Relaxed structures: Fm-3m NbC(100) on P63/mmc Zr(10-10)

5 cells of NbC(100) on 3 of Zr(10-10), with [011] along [1-210]; the film is strained by +2.3% and −2.5% in the plane and +0.3% along its normal. The learned potential PET-MAD placed the film on the substrate, for up to three pairs of terminations. DFT then relaxed up to 6 Å on each side of the interface, with the rest of the substrate held and the rest of the film rigid, and the same atoms of each slab alone.

The interface (30 C, 30 Nb and 30 Zr atoms), relaxed in r2SCAN+rVV10:
90
Lattice="3.2363 0 0 0 15.4203 0 0 0 38.4" pbc="T T F"
Zr 3.22 3.857 6.506
Zr 3.22 8.998 6.506
Zr 3.22 14.138 6.506
Zr 1.605 1.286 7.391
Zr 1.605 6.426 7.391
Zr 1.605 11.566 7.391
Zr 1.611 3.86 9.192
Zr 1.611 9 9.192
Zr 1.611 14.14 9.192
Zr 3.229 1.29 10.101
Zr 3.229 6.43 10.101
Zr 3.229 11.57 10.101
Zr 0 3.855 11.958
Zr 0 8.995 11.958
Zr 0 14.135 11.958
Zr 1.618 1.285 12.892
Zr 1.618 6.425 12.892
Zr 1.618 11.565 12.892
Zr 1.62 3.844 14.583
Zr 1.62 9.006 14.885
Zr 1.62 14.095 14.89
Zr 0.001 1.23 15.617
Zr 0.001 6.448 15.616
Zr 0.001 11.543 15.756
Zr 0 3.839 17.146
Zr 0.001 8.751 17.901
Zr 0 14.346 17.903
Zr 1.619 11.548 18.432
Zr 1.619 1.661 18.481
Zr 1.619 6.015 18.48
C 1.619 8.397 19.576
C 1.619 14.709 19.57
C 1.619 2.216 20.645
Nb 0.001 3.838 20.578
C 1.619 5.459 20.645
Nb 0.001 10.004 20.736
C 1.619 11.548 20.652
Nb 0.001 13.086 20.737
Nb 0.001 0.612 20.758
Nb 0.001 7.06 20.759
Nb 1.619 2.252 22.834
C 0.001 3.836 22.787
Nb 1.619 5.42 22.834
C 0.001 0.745 22.889
C 0.001 6.927 22.889
C 0.001 10.013 22.87
Nb 1.619 11.546 22.899
C 0.001 13.079 22.871
Nb 1.619 8.467 22.972
Nb 1.619 14.626 22.972
Nb 0.001 0.768 25.078
C 1.619 2.303 25.114
Nb 0.001 3.836 25.089
C 1.619 5.369 25.114
Nb 0.002 6.904 25.078
C 1.619 8.463 25.126
Nb 0.001 10.014 25.09
C 1.619 11.546 25.135
Nb 0.001 13.077 25.091
C 1.619 14.629 25.126
C 0.001 0.752 27.352
Nb 1.619 2.294 27.352
C 0.001 3.836 27.352
Nb 1.619 5.378 27.352
C 0.001 6.92 27.352
Nb 1.619 8.462 27.352
C 0.001 10.004 27.352
Nb 1.619 11.546 27.352
C 0.001 13.088 27.352
Nb 1.619 14.63 27.352
Nb 0.003 0.752 29.551
C 1.622 2.293 29.606
Nb 0.003 3.836 29.551
C 1.622 5.378 29.606
Nb 0.003 6.92 29.551
C 1.622 8.462 29.606
Nb 0.003 10.004 29.551
C 1.622 11.546 29.606
Nb 0.003 13.088 29.551
C 1.622 14.63 29.606
Nb 1.623 2.296 31.672
Nb 1.623 5.38 31.672
Nb 1.623 8.464 31.672
Nb 1.623 11.549 31.672
Nb 1.623 14.633 31.672
C 0.005 0.753 31.888
C 0.005 3.837 31.888
C 0.005 6.921 31.888
C 0.005 10.005 31.888
C 0.005 13.089 31.888

The strained slab of Fm-3m NbC(100) alone (30 C and 30 Nb atoms), relaxed in r2SCAN+rVV10:
60
Lattice="3.2363 0 0 0 15.4203 0 0 0 25.6" pbc="T T F"
C 1.622 2.275 7.163
C 1.622 5.359 7.163
C 1.622 8.443 7.163
C 1.622 11.527 7.163
C 1.622 14.611 7.163
Nb 0.004 0.733 7.353
Nb 0.004 3.817 7.353
Nb 0.004 6.901 7.353
Nb 0.004 9.985 7.353
Nb 0.004 13.069 7.353
C 0.004 0.733 9.419
C 0.004 3.817 9.419
C 0.004 6.901 9.419
C 0.004 9.985 9.419
C 0.004 13.069 9.419
Nb 1.622 2.275 9.491
Nb 1.622 5.359 9.491
Nb 1.622 8.443 9.491
Nb 1.622 11.527 9.491
Nb 1.622 14.611 9.491
Nb 0.004 0.733 11.652
C 1.622 2.275 11.713
Nb 0.004 3.817 11.652
C 1.622 5.359 11.713
Nb 0.004 6.901 11.652
C 1.622 8.443 11.713
Nb 0.004 9.985 11.652
C 1.622 11.527 11.713
Nb 0.004 13.069 11.652
C 1.622 14.611 11.713
C 0.004 0.733 13.927
Nb 1.622 2.275 13.927
C 0.004 3.817 13.927
Nb 1.622 5.359 13.927
C 0.004 6.901 13.927
Nb 1.622 8.443 13.927
C 0.004 9.985 13.927
Nb 1.622 11.527 13.927
C 0.004 13.069 13.927
Nb 1.622 14.611 13.927
Nb 0.006 0.733 16.127
Nb 0.006 3.817 16.127
Nb 0.006 6.901 16.127
Nb 0.006 9.985 16.127
Nb 0.006 13.069 16.127
C 1.624 2.275 16.182
C 1.624 5.359 16.182
C 1.624 8.443 16.182
C 1.624 11.527 16.182
C 1.624 14.611 16.182
Nb 1.626 2.277 18.248
Nb 1.626 5.362 18.248
Nb 1.626 8.446 18.248
Nb 1.626 11.53 18.248
Nb 1.626 14.614 18.248
C 0.007 0.734 18.463
C 0.007 3.818 18.463
C 0.007 6.902 18.463
C 0.007 9.986 18.463
C 0.007 13.07 18.463
